Relaxed structures from a DFT study of these cases:
- a C vacancy near the interface of SiO2 on the polar faces of 4H-SiC
- a C vacancy with 4 N in place of 4 Si beside it near the interface of SiO2 on the polar faces of 4H-SiC

They can include metastable forms and reference structures, such as a clean host or a free molecule. Learned potentials proposed many of the starting structures, and made any amorphous part.

A periodic cell (C90H8N4O63Si116, charge +2, net moment 2 μB), relaxed in r2SCAN:
281
Lattice="11.0972 0 0 -0.4268 11.089 0 -0.8096 0.6209 25.9901" pbc="T T T"
C 4.054 4.655 0.524
C 3.165 7.65 0.645
C 4.931 1.654 0.67
C 6.152 6.885 0.724
C 8.274 9.051 0.724
C 10.848 0.138 0.79
C 7.958 1.066 0.763
C 1.88 2.406 0.791
C 10.007 3.075 0.812
C 7.029 3.915 0.804
C 0.967 5.324 0.753
C 9.182 6.092 0.84
C 0.181 8.313 0.832
C 5.3 9.84 0.809
C 2.313 10.587 0.786
Si 3.623 2.92 1.247
Si 2.749 5.878 1.183
Si 5.73 5.153 1.308
Si 4.872 8.108 1.346
Si 7.033 10.344 1.281
Si 1.455 0.686 1.404
Si 6.591 2.2 1.364
Si 0.598 3.602 1.405
Si 8.734 4.342 1.41
Si 7.849 7.344 1.367
Si 1.894 8.844 1.361
Si 9.981 9.524 1.394
Si 4.029 11.068 1.379
Si 9.632 1.39 1.516
Si -0.227 6.609 1.459
C 3.614 2.924 3.194
C 5.721 5.134 3.225
C 2.746 5.871 3.153
C 4.875 8.098 3.244
C 7.037 10.334 3.214
C 1.469 0.696 3.3
C 6.59 2.178 3.266
C 0.611 3.631 3.297
C 8.731 4.381 3.295
C -0.222 6.596 3.322
C 7.873 7.342 3.262
C 1.905 8.833 3.263
C 10.003 9.546 3.289
C 4.033 11.064 3.272
C 9.602 1.413 3.364
Si 2.332 4.155 3.837
Si 4.443 6.366 3.841
Si 6.176 0.45 3.861
Si 3.184 1.209 3.882
Si 8.296 2.656 3.907
Si 5.299 3.412 3.861
Si 10.441 4.869 3.918
Si 7.431 5.618 3.875
Si 1.496 7.102 3.877
Si 9.58 7.829 3.909
Si 6.591 8.595 3.85
Si 3.606 9.334 3.88
Si 0.622 10.054 3.907
Si 8.729 10.774 3.914
Si 0.209 1.918 3.956
C 6.187 0.434 5.769
C 3.195 1.206 5.822
C 8.29 2.65 5.808
C 5.296 3.399 5.793
C 2.332 4.156 5.755
C 10.435 4.874 5.81
C 7.429 5.615 5.781
C 4.448 6.371 5.759
C 1.494 7.112 5.791
C 9.582 7.834 5.801
C 6.592 8.591 5.765
C 3.614 9.339 5.794
C 0.632 10.063 5.818
C 8.733 10.777 5.807
C 0.203 1.914 5.856
Si 9.571 1.411 6.419
Si 6.576 2.149 6.356
Si 3.587 2.938 6.417
Si 0.634 3.656 6.416
Si 8.716 4.383 6.396
Si 5.713 5.134 6.385
Si 2.756 5.872 6.408
Si -0.219 6.609 6.397
Si 7.862 7.348 6.385
Si 4.887 8.094 6.386
Si 1.918 8.841 6.428
Si 10.022 9.556 6.422
Si 7.035 10.296 6.406
Si 4.067 11.056 6.376
Si 1.5 0.691 6.459
N 3.494 3.017 8.217
C 9.552 1.411 8.318
C 6.432 2.052 8.319
C 0.641 3.649 8.306
C 8.691 4.344 8.28
C 5.669 5.098 8.284
C 2.752 5.862 8.316
C -0.218 6.621 8.279
C 7.849 7.345 8.268
C 4.881 8.102 8.287
C 1.961 8.878 8.336
C 10.041 9.572 8.314
C 7.057 10.296 8.323
C 1.554 0.721 8.392
C 4.188 11.185 8.359
C 5.263 1.318 8.713
Si 10.031 3.128 8.88
Si 6.937 3.877 8.888
Si 3.972 4.56 8.942
Si 1.036 5.382 8.938
Si 9.148 6.133 8.854
Si 6.141 6.844 8.935
Si 3.189 7.585 8.942
Si 0.227 8.346 8.941
Si 8.336 9.05 8.927
Si 7.856 0.913 8.983
Si 1.978 2.48 8.968
Si 5.412 9.758 8.971
Si -0.635 11.299 8.953
Si 2.439 10.589 9.05
N 7.024 4.063 10.598
C 10.026 3.115 10.734
C 9.15 6.146 10.702
N 5.53 9.654 10.717
C 1.025 5.386 10.841
C 6.086 6.842 10.817
C 3.186 7.563 10.823
C 0.212 8.333 10.828
C 8.337 9.066 10.821
C -0.612 11.328 10.832
C 2.058 2.574 10.921
C 3.931 4.443 10.897
C 7.809 0.99 10.977
C 2.464 10.581 10.991
Si 8.691 4.386 11.097
Si 5.744 5.052 11.347
Si 1.554 0.784 11.449
Si -0.274 6.597 11.425
Si 7.834 7.292 11.413
Si 10.051 9.573 11.437
Si 9.637 1.46 11.526
Si 0.589 3.678 11.481
Si 2.744 5.839 11.469
Si 4.808 8.192 11.514
Si 1.933 8.77 11.493
Si 7.016 10.199 11.461
N 3.384 3.098 11.567
C 6.871 1.672 11.801
C 3.539 10.27 11.958
C 8.675 4.308 12.816
C 6.612 2.057 13.124
C 3.492 2.965 13.154
C 5.81 5.028 13.194
C 1.427 0.689 13.269
C -0.331 6.524 13.32
C 7.869 7.245 13.307
C 9.99 9.564 13.297
C 6.969 10.21 13.318
C 3.872 10.906 13.26
C 0.514 3.633 13.413
C 2.747 5.861 13.36
C 4.901 8.025 13.435
C 1.815 8.748 13.356
C 9.566 1.443 13.469
Si 5.273 3.349 13.718
Si 3.11 1.191 13.835
Si 10.142 4.788 13.848
Si 7.594 5.411 13.8
Si 8.355 2.866 13.902
Si 4.532 6.244 13.891
Si 1.366 7.038 13.949
Si 9.562 7.809 13.872
Si 0.595 10.046 13.917
Si 5.622 11.372 13.861
Si 0.209 1.887 14.034
Si 2.198 4.206 14.012
Si 6.632 8.466 14.01
Si 8.693 10.763 13.951
Si 3.5 9.118 14.079
C 8.669 4.395 15.152
O 5.388 3.433 15.364
H 1.218 7.077 15.399
O 5.943 0.488 15.454
O 2.986 1.14 15.481
O 4.812 6.022 15.494
O 9.519 7.954 15.495
O 0.718 10.26 15.542
O 1.959 4.437 15.63
O 6.971 8.541 15.627
O 8.67 10.52 15.571
O 0.456 1.686 15.678
O 3.307 8.879 15.691
Si 1.607 0.596 16.212
H 8.654 4.429 16.237
Si 8.467 9.007 16.164
Si 5.166 4.702 16.389
Si 6.166 0.721 17.062
H 10.401 1.703 17.114
Si 2.41 5.038 17.086
O 2.492 6.651 17.091
O 7.417 1.729 17.243
Si 3.062 8.169 17.156
O 3.874 4.383 17.299
O 6.301 5.031 17.48
O 4.847 1.42 17.7
O 8.791 8.974 17.713
O 6.021 10.349 17.715
O 4.522 8.124 17.82
O 1.347 11.492 17.797
O 9.966 1.421 17.928
O 2.031 9.021 18.062
Si 8.57 2.095 18.341
O 1.522 4.51 18.321
O 8.742 3.719 18.435
O 8.979 6.449 18.627
Si 5.598 9.036 18.594
Si 8.428 7.953 18.918
Si 1.497 10.29 18.927
O 6.812 8.038 18.965
Si 4.543 2.16 19.127
Si 5.895 4.95 19.102
O 2.987 2.549 19.304
O 5.485 3.422 19.38
Si 8.715 5.033 19.399
H 4.843 5.894 19.463
O 0.065 10.057 19.624
O 8.106 1.433 19.743
Si 1.879 3.655 19.673
O 7.219 5.203 19.992
O 4.954 9.552 19.965
O 2.551 10.582 20.139
O 0.514 2.956 20.194
O 4.987 1.113 20.259
O 9.092 8.535 20.254
O 9.778 4.825 20.588
Si 4.095 10.717 20.659
Si -1.001 9.685 20.791
O 2.414 4.625 20.885
Si 8.633 1.143 21.247
Si -0.542 3.574 21.275
O 9.209 10.954 21.264
O 9.494 2.445 21.705
O 1.052 6.692 21.765
O -0.211 9.038 22.052
O 7.327 0.915 22.198
Si 1.627 5.23 22.179
O 4.521 10.636 22.22
O 0.369 4.213 22.479
Si 0.205 7.654 22.756
Si 5.608 11.51 23.067
O 9.973 6.825 23.225
O 2.507 5.472 23.523
O 5.193 1.551 23.832
O 1.154 7.942 24.047
O 8.823 4.496 24.132
O 9.753 2.063 24.34
O 4.158 3.72 24.262
O 5.062 6.021 24.329
O 3.939 8.224 24.294
O 6.683 8.259 24.309
O 6.156 10.666 24.324
O 2.607 1.629 24.403
O 2.386 10.154 24.364
O 8.708 10.401 24.36
O -0.006 11.268 24.359
Si 9.594 5.91 24.492
Si 3.672 5.187 24.614
Si 4.08 2.218 24.763
Si 5.316 7.539 24.837
Si 2.439 8.594 24.776
Si 7.316 9.69 24.852
Si 1.493 11.355 24.925
Si 9.626 11.657 24.905
Si 8.788 3.153 25.066
O -0.093 5.683 25.316
O 7.432 2.172 25.356
O 8.564 6.803 25.386
H 0.986 3.036 25.685
H 6.249 4.524 25.699
H -0.646 8.883 25.726
H 4.457 10.475 25.706

A periodic cell (C90H8N4O63Si116, charge +1, net moment 1 μB), relaxed in r2SCAN:
281
Lattice="11.0972 0 0 -0.4268 11.089 0 -0.8096 0.6209 25.9901" pbc="T T T"
C 4.056 4.652 0.517
C 3.165 7.649 0.641
C 4.936 1.65 0.662
C 0.968 5.322 0.749
C 6.153 6.883 0.722
C 8.274 9.05 0.722
C 10.848 0.136 0.786
C 7.957 1.064 0.76
C 1.881 2.403 0.783
C 10.007 3.072 0.808
C 7.029 3.914 0.801
C 9.183 6.091 0.835
C 0.181 8.312 0.829
C 5.301 9.838 0.804
C 2.314 10.586 0.78
Si 3.625 2.917 1.242
Si 2.751 5.876 1.181
Si 5.731 5.15 1.311
Si 4.873 8.107 1.348
Si 7.032 10.343 1.286
Si 1.456 0.684 1.402
Si 6.592 2.198 1.368
Si 0.599 3.599 1.402
Si 8.734 4.341 1.409
Si 7.849 7.343 1.369
Si 1.893 8.843 1.36
Si 9.98 9.524 1.398
Si 4.031 11.066 1.38
Si 9.631 1.387 1.517
Si -0.227 6.608 1.457
C 2.747 5.871 3.146
C 3.614 2.923 3.182
C 5.72 5.132 3.222
C 4.875 8.097 3.239
C 7.034 10.333 3.211
C 1.467 0.694 3.293
C 6.589 2.177 3.261
C 0.61 3.629 3.289
C 8.73 4.379 3.29
C -0.223 6.595 3.317
C 7.871 7.341 3.26
C 1.903 8.833 3.258
C 9.999 9.546 3.289
C 4.032 11.064 3.267
C 9.598 1.409 3.36
Si 2.332 4.154 3.831
Si 4.444 6.367 3.843
Si 6.175 0.451 3.871
Si 3.183 1.21 3.879
Si 8.294 2.653 3.913
Si 5.298 3.407 3.866
Si 10.44 4.866 3.915
Si 7.43 5.615 3.876
Si 1.496 7.102 3.874
Si 9.578 7.827 3.909
Si 6.588 8.596 3.858
Si 3.606 9.334 3.885
Si 0.619 10.053 3.909
Si 8.721 10.772 3.925
Si 0.205 1.915 3.953
C 2.33 4.159 5.743
C 6.185 0.436 5.763
C 3.189 1.213 5.803
C 0.196 1.913 5.847
C 8.289 2.647 5.802
C 5.293 3.395 5.789
C 10.435 4.871 5.804
C 7.43 5.611 5.778
C 4.449 6.373 5.757
C 1.493 7.113 5.781
C 9.58 7.831 5.797
C 6.589 8.59 5.768
C 3.613 9.341 5.787
C 0.626 10.063 5.819
C 8.718 10.772 5.817
Si 1.499 0.697 6.445
Si 9.562 1.407 6.429
Si 6.576 2.143 6.399
Si 3.585 2.936 6.412
Si 0.635 3.652 6.404
Si 8.716 4.373 6.395
Si 5.712 5.127 6.383
Si 2.757 5.875 6.4
Si -0.219 6.606 6.39
Si 7.859 7.345 6.385
Si 4.884 8.101 6.399
Si 1.921 8.841 6.426
Si 10.01 9.554 6.426
Si 7.011 10.298 6.44
Si 4.065 11.068 6.395
N 3.451 3.044 8.204
C 9.553 1.394 8.321
C 6.456 2.051 8.314
C 0.638 3.646 8.307
C 8.699 4.337 8.275
C 5.674 5.088 8.276
C 2.754 5.869 8.308
C -0.215 6.614 8.268
C 7.85 7.338 8.263
C 4.885 8.106 8.304
C 1.957 8.878 8.329
C 10.023 9.563 8.314
C 4.174 11.196 8.299
C 1.55 0.725 8.383
C 7.014 10.292 8.363
Si 9.149 6.123 8.845
C 5.291 1.302 8.873
Si 1.968 2.473 8.909
Si 10.027 3.11 8.872
Si 6.941 3.837 8.877
Si 3.976 4.563 8.918
Si 1.044 5.381 8.919
Si 6.142 6.835 8.909
Si 3.196 7.589 8.94
Si 0.221 8.344 8.922
Si 8.295 9.057 8.935
Si -0.638 11.292 8.938
Si 7.831 0.925 9.032
Si 5.299 9.832 9.01
Si 2.482 10.61 8.999
N 7.052 4.067 10.58
C 10.073 3.099 10.727
C 9.168 6.136 10.693
C 1.054 5.344 10.823
C 6.125 6.802 10.795
C 3.191 7.538 10.838
C 0.199 8.314 10.806
C 8.252 9.074 10.827
C -0.565 11.304 10.815
N 2.05 2.528 10.878
C 3.953 4.404 10.857
C 2.566 10.52 10.931
C 7.873 1.001 11.002
C 5.133 9.836 10.962
Si 8.71 4.37 11.085
Si 5.776 5.009 11.339
Si 1.608 0.675 11.416
Si -0.257 6.575 11.406
Si 7.858 7.291 11.409
Si 1.915 8.781 11.446
Si 10.018 9.559 11.419
Si 9.652 1.44 11.52
Si 0.598 3.663 11.469
Si 2.761 5.817 11.461
Si 4.88 8.03 11.505
Si 6.924 10.296 11.51
C 3.324 3.177 11.585
N 3.949 10.604 11.628
C 6.786 1.547 11.831
C 8.721 4.296 12.804
C 3.541 2.9 13.108
C 1.484 0.671 13.222
C 6.706 2.062 13.198
C 5.84 5.002 13.19
C 4.004 10.857 13.156
C 2.789 5.826 13.349
C -0.282 6.512 13.298
C 7.899 7.232 13.299
C 1.875 8.75 13.304
C 10.022 9.545 13.278
C 0.573 3.603 13.376
C 4.929 7.984 13.432
C 7.028 10.215 13.369
C 9.625 1.429 13.471
Si 5.341 3.298 13.711
Si 6.123 0.335 13.85
Si 3.199 1.108 13.757
Si 10.186 4.776 13.826
Si 7.638 5.394 13.788
Si 8.383 2.847 13.893
Si 4.571 6.215 13.895
Si 1.421 7.034 13.911
Si 9.599 7.791 13.856
Si 0.636 10.021 13.868
Si 0.262 1.86 14.004
Si 2.249 4.167 13.993
Si 6.667 8.471 14.004
Si 3.554 9.138 14.035
Si 8.734 10.753 13.957
C 8.743 4.397 15.135
O 3.076 1.032 15.409
O 5.4 3.412 15.367
H 1.267 7.088 15.36
O 5.934 0.416 15.467
O 4.838 5.998 15.5
O 9.565 7.929 15.481
O 0.75 10.233 15.496
O 0.555 1.672 15.645
O 2.004 4.4 15.613
O 7.015 8.516 15.629
O 8.744 10.498 15.582
O 3.339 8.872 15.653
Si 8.513 8.983 16.15
Si 1.683 0.553 16.157
H 8.744 4.447 16.22
Si 5.193 4.674 16.385
Si 6.179 0.692 17.046
H 10.434 1.663 17.082
Si 2.442 5.018 17.065
O 2.524 6.632 17.06
Si 3.098 8.153 17.11
O 7.433 1.705 17.227
O 3.902 4.368 17.308
O 6.326 5 17.483
O 4.866 1.405 17.693
O 8.827 8.939 17.704
O 6.05 10.341 17.746
O 4.553 8.111 17.791
O 1.404 11.459 17.751
O 9.993 1.401 17.9
O 2.062 8.989 18.033
Si 8.594 2.068 18.313
O 1.547 4.497 18.304
O 8.765 3.691 18.426
O 8.997 6.418 18.619
Si 5.622 9.012 18.587
Si 8.452 7.924 18.904
Si 1.529 10.264 18.889
O 6.837 8.015 18.963
Si 4.562 2.136 19.119
Si 5.914 4.924 19.098
O 3.005 2.527 19.3
O 5.497 3.399 19.391
Si 8.732 5.002 19.388
H 4.869 5.875 19.462
O 0.094 10.04 19.592
O 8.136 1.407 19.721
Si 1.898 3.639 19.655
O 7.24 5.172 19.989
O 4.964 9.504 19.964
O 2.573 10.555 20.112
O 5.007 1.081 20.244
O 0.534 2.938 20.175
O 9.128 8.503 20.238
O 9.794 4.798 20.581
Si 4.114 10.685 20.643
Si -0.97 9.663 20.762
O 2.426 4.61 20.872
Si 8.653 1.115 21.225
O 9.23 10.926 21.238
Si -0.523 3.547 21.261
O 9.519 2.413 21.691
O 1.058 6.668 21.758
O -0.181 9.023 22.028
O 7.343 0.891 22.176
Si 1.639 5.207 22.169
O 4.535 10.616 22.207
O 0.386 4.184 22.466
Si 0.218 7.639 22.745
Si 5.618 11.5 23.051
O 9.98 6.82 23.217
O 2.517 5.451 23.512
O 5.196 1.545 23.805
O 1.167 7.928 24.035
O 8.827 4.494 24.126
O 9.748 2.06 24.336
O 4.178 3.715 24.26
O 5.063 6.022 24.321
O 3.942 8.226 24.291
O 6.683 8.261 24.307
O 6.165 10.668 24.315
O 2.618 1.623 24.393
O 2.379 10.149 24.355
O 8.713 10.397 24.356
O -0.004 11.276 24.353
Si 9.596 5.908 24.489
Si 3.68 5.179 24.613
Si 4.093 2.211 24.756
Si 5.317 7.538 24.839
Si 2.442 8.591 24.776
Si 7.319 9.69 24.853
Si 1.495 11.355 24.923
Si 9.627 11.656 24.905
Si 8.786 3.151 25.065
O -0.091 5.685 25.309
O 7.428 2.174 25.351
O 8.564 6.801 25.379
H 0.985 3.032 25.678
H 6.249 4.522 25.696
H -0.651 8.885 25.723
H 4.459 10.473 25.701

A periodic cell (C90H8N4O63Si116, charge +1, net moment 1 μB), relaxed in r2SCAN:
281
Lattice="11.0972 0 0 -0.4268 11.089 0 -0.8096 0.6209 25.9901" pbc="T T T"
C 4.065 4.644 0.514
C 3.175 7.638 0.639
C 4.944 1.643 0.659
C 0.979 5.313 0.749
C 6.164 6.876 0.714
C 8.283 9.042 0.716
C 10.857 0.126 0.781
C 7.969 1.055 0.754
C 1.891 2.393 0.781
C 10.021 3.064 0.807
C 7.042 3.905 0.795
C 9.194 6.082 0.834
C 0.191 8.302 0.825
C 5.312 9.829 0.799
C 2.324 10.575 0.778
Si 3.635 2.908 1.237
Si 2.761 5.865 1.181
Si 5.743 5.144 1.3
Si 4.883 8.098 1.342
Si 7.042 10.335 1.281
Si 1.464 0.673 1.396
Si 6.604 2.189 1.358
Si 0.612 3.59 1.404
Si 8.747 4.332 1.407
Si 7.86 7.335 1.363
Si 1.904 8.832 1.358
Si 9.99 9.514 1.391
Si 4.042 11.056 1.372
Si 9.642 1.379 1.512
Si -0.216 6.599 1.457
C 3.629 2.909 3.178
C 5.736 5.128 3.211
C 2.76 5.855 3.151
C 4.886 8.089 3.234
C 7.044 10.328 3.209
C 1.476 0.681 3.286
C 6.603 2.168 3.252
C 0.629 3.618 3.294
C 8.746 4.371 3.288
C -0.209 6.585 3.317
C 7.884 7.334 3.254
C 1.915 8.82 3.256
C 10.01 9.536 3.281
C 4.044 11.052 3.259
C 9.611 1.403 3.355
Si 5.319 3.404 3.843
Si 2.353 4.135 3.833
Si 4.458 6.36 3.837
Si 6.182 0.445 3.87
Si 3.192 1.19 3.864
Si 8.306 2.646 3.907
Si 10.457 4.856 3.916
Si 7.446 5.61 3.871
Si 1.509 7.087 3.876
Si 9.591 7.818 3.907
Si 6.601 8.589 3.851
Si 3.616 9.325 3.88
Si 0.629 10.04 3.903
Si 8.736 10.765 3.916
Si 0.217 1.903 3.952
C 4.463 6.368 5.749
C 6.182 0.44 5.771
C 3.194 1.185 5.788
C 0.207 1.898 5.846
C 8.3 2.645 5.798
C 5.319 3.401 5.759
C 2.364 4.125 5.77
C 10.461 4.857 5.803
C 7.446 5.61 5.772
C 1.513 7.089 5.785
C 9.595 7.821 5.795
C 6.6 8.589 5.758
C 3.62 9.333 5.784
C 0.638 10.046 5.809
C 8.735 10.769 5.802
Si 3.64 2.889 6.349
Si 9.569 1.403 6.427
Si 6.584 2.157 6.386
Si 0.657 3.63 6.412
Si 8.737 4.374 6.391
Si 5.728 5.137 6.377
Si 2.782 5.852 6.404
Si -0.203 6.595 6.396
Si 7.87 7.347 6.384
Si 4.895 8.099 6.39
Si 1.929 8.823 6.424
Si 10.022 9.547 6.422
Si 7.029 10.303 6.416
Si 4.059 11.053 6.406
Si 1.498 0.676 6.451
C 9.526 1.41 8.312
C 6.375 2.136 8.308
N 3.756 2.766 8.266
C 0.717 3.615 8.296
C 8.731 4.349 8.264
C 5.696 5.126 8.269
C 2.79 5.791 8.305
C -0.195 6.601 8.271
C 7.857 7.353 8.26
C 4.88 8.135 8.283
C 1.96 8.843 8.322
C 10.033 9.562 8.306
C 7.032 10.323 8.314
C 4.107 11.252 8.348
C 1.53 0.691 8.38
C 4.92 1.662 8.53
Si 10.055 3.107 8.876
Si 6.96 3.891 8.864
Si 1.063 5.357 8.938
Si 9.161 6.134 8.851
Si 6.144 6.878 8.932
Si 3.21 7.565 8.936
Si 0.226 8.334 8.936
Si 8.312 9.072 8.926
Si -0.665 11.294 8.949
Si 7.769 0.967 8.997
Si 2.004 2.401 8.996
Si 4.054 4.534 8.968
Si 5.353 9.857 8.961
Si 2.435 10.573 9.026
N 7.045 4.103 10.566
C 10.04 3.114 10.722
C 9.162 6.148 10.693
N 5.521 9.671 10.704
C 1.04 5.372 10.832
C 6.086 6.853 10.811
C 3.191 7.551 10.811
C 0.213 8.326 10.818
C 8.327 9.069 10.811
C -0.61 11.323 10.822
C 2.075 2.555 10.923
C 3.95 4.423 10.898
C 7.803 0.993 10.975
C 2.467 10.559 10.974
Si 8.701 4.385 11.085
Si 5.771 5.054 11.346
Si 1.556 0.754 11.444
Si -0.265 6.59 11.415
Si 7.84 7.301 11.401
Si 10.044 9.569 11.424
Si 7.012 10.244 11.438
Si 9.601 1.45 11.503
Si 0.595 3.663 11.474
Si 2.758 5.829 11.46
Si 4.805 8.219 11.505
Si 1.934 8.762 11.48
N 3.389 3.092 11.57
C 6.704 1.618 11.75
C 3.558 10.252 11.942
C 8.68 4.297 12.802
C 6.622 2.05 13.157
C 3.504 2.954 13.152
C 5.817 5.023 13.192
C 3.88 10.892 13.249
C 1.433 0.676 13.262
C 2.758 5.848 13.348
C -0.322 6.512 13.307
C 7.875 7.242 13.294
C 1.821 8.736 13.346
C 9.994 9.555 13.284
C 6.972 10.211 13.305
C 0.524 3.622 13.402
C 4.906 8.023 13.426
C 9.571 1.436 13.452
Si 5.303 3.321 13.709
Si 3.123 1.177 13.816
Si 10.142 4.773 13.835
Si 7.605 5.403 13.787
Si 5.64 11.411 13.839
Si 8.324 2.84 13.875
Si 4.544 6.241 13.877
Si 1.374 7.026 13.932
Si 9.569 7.8 13.855
Si 0.599 10.033 13.903
Si 8.689 10.762 13.93
Si 0.205 1.874 14.013
Si 2.212 4.189 13.998
Si 6.638 8.474 13.989
Si 3.509 9.121 14.064
C 8.684 4.393 15.133
O 5.383 3.436 15.366
H 1.232 7.058 15.382
O 5.934 0.434 15.456
O 2.993 1.131 15.467
O 4.806 6.025 15.488
O 9.529 7.946 15.482
O 0.725 10.247 15.532
O 1.976 4.427 15.621
O 6.977 8.534 15.614
O 8.68 10.513 15.557
O 0.457 1.673 15.665
O 3.31 8.873 15.681
Si 8.473 9.001 16.14
Si 1.612 0.587 16.189
H 8.672 4.436 16.218
Si 5.169 4.705 16.375
Si 6.163 0.698 17.042
H 10.386 1.659 17.071
Si 2.418 5.033 17.072
O 2.489 6.647 17.093
Si 3.069 8.163 17.138
O 7.408 1.717 17.237
O 3.885 4.392 17.306
O 6.303 5.037 17.473
O 4.845 1.397 17.693
O 8.789 8.962 17.695
O 6.032 10.342 17.733
O 4.528 8.113 17.811
O 1.351 11.487 17.78
O 9.966 1.412 17.906
O 2.045 9.015 18.057
Si 8.57 2.082 18.319
O 1.529 4.501 18.311
O 8.743 3.705 18.428
O 8.982 6.438 18.619
Si 5.601 9.023 18.589
Si 8.431 7.943 18.899
Si 1.506 10.289 18.907
O 6.816 8.027 18.97
Si 4.553 2.147 19.112
Si 5.897 4.941 19.087
O 2.998 2.539 19.301
O 5.495 3.408 19.364
Si 8.714 5.02 19.386
H 4.846 5.878 19.469
O 0.077 10.051 19.614
O 8.119 1.423 19.731
Si 1.888 3.646 19.657
O 7.221 5.19 19.984
O 4.948 9.53 19.963
O 2.555 10.586 20.127
O 0.524 2.947 20.184
O 9.104 8.524 20.236
O 4.999 1.104 20.251
O 9.78 4.813 20.577
Si 4.1 10.709 20.645
Si -0.992 9.674 20.773
O 2.421 4.615 20.875
Si 8.643 1.132 21.231
Si -0.536 3.564 21.26
O 9.218 10.941 21.253
O 9.507 2.431 21.698
O 1.061 6.682 21.756
O -0.205 9.026 22.039
O 7.338 0.904 22.186
Si 1.635 5.218 22.167
O 4.526 10.63 22.209
O 0.374 4.204 22.466
Si 0.213 7.645 22.745
Si 5.617 11.501 23.053
O 9.984 6.814 23.218
O 2.515 5.46 23.512
O 5.206 1.544 23.82
O 1.163 7.933 24.036
O 8.836 4.486 24.127
O 9.769 2.054 24.334
O 4.165 3.709 24.252
O 5.07 6.011 24.319
O 3.947 8.212 24.286
O 6.691 8.251 24.301
O 6.165 10.656 24.31
O 2.62 1.614 24.393
O 2.395 10.141 24.357
O 8.716 10.393 24.351
O 0.004 11.256 24.352
Si 9.606 5.9 24.488
Si 3.68 5.177 24.606
Si 4.091 2.207 24.755
Si 5.325 7.529 24.831
Si 2.448 8.582 24.772
Si 7.324 9.682 24.846
Si 1.503 11.343 24.92
Si 9.636 11.646 24.899
Si 8.803 3.142 25.062
O 7.448 2.16 25.347
O -0.081 5.676 25.31
O 8.574 6.793 25.379
H 0.993 3.025 25.676
H 6.265 4.515 25.69
H -0.638 8.872 25.719
H 4.471 10.464 25.696
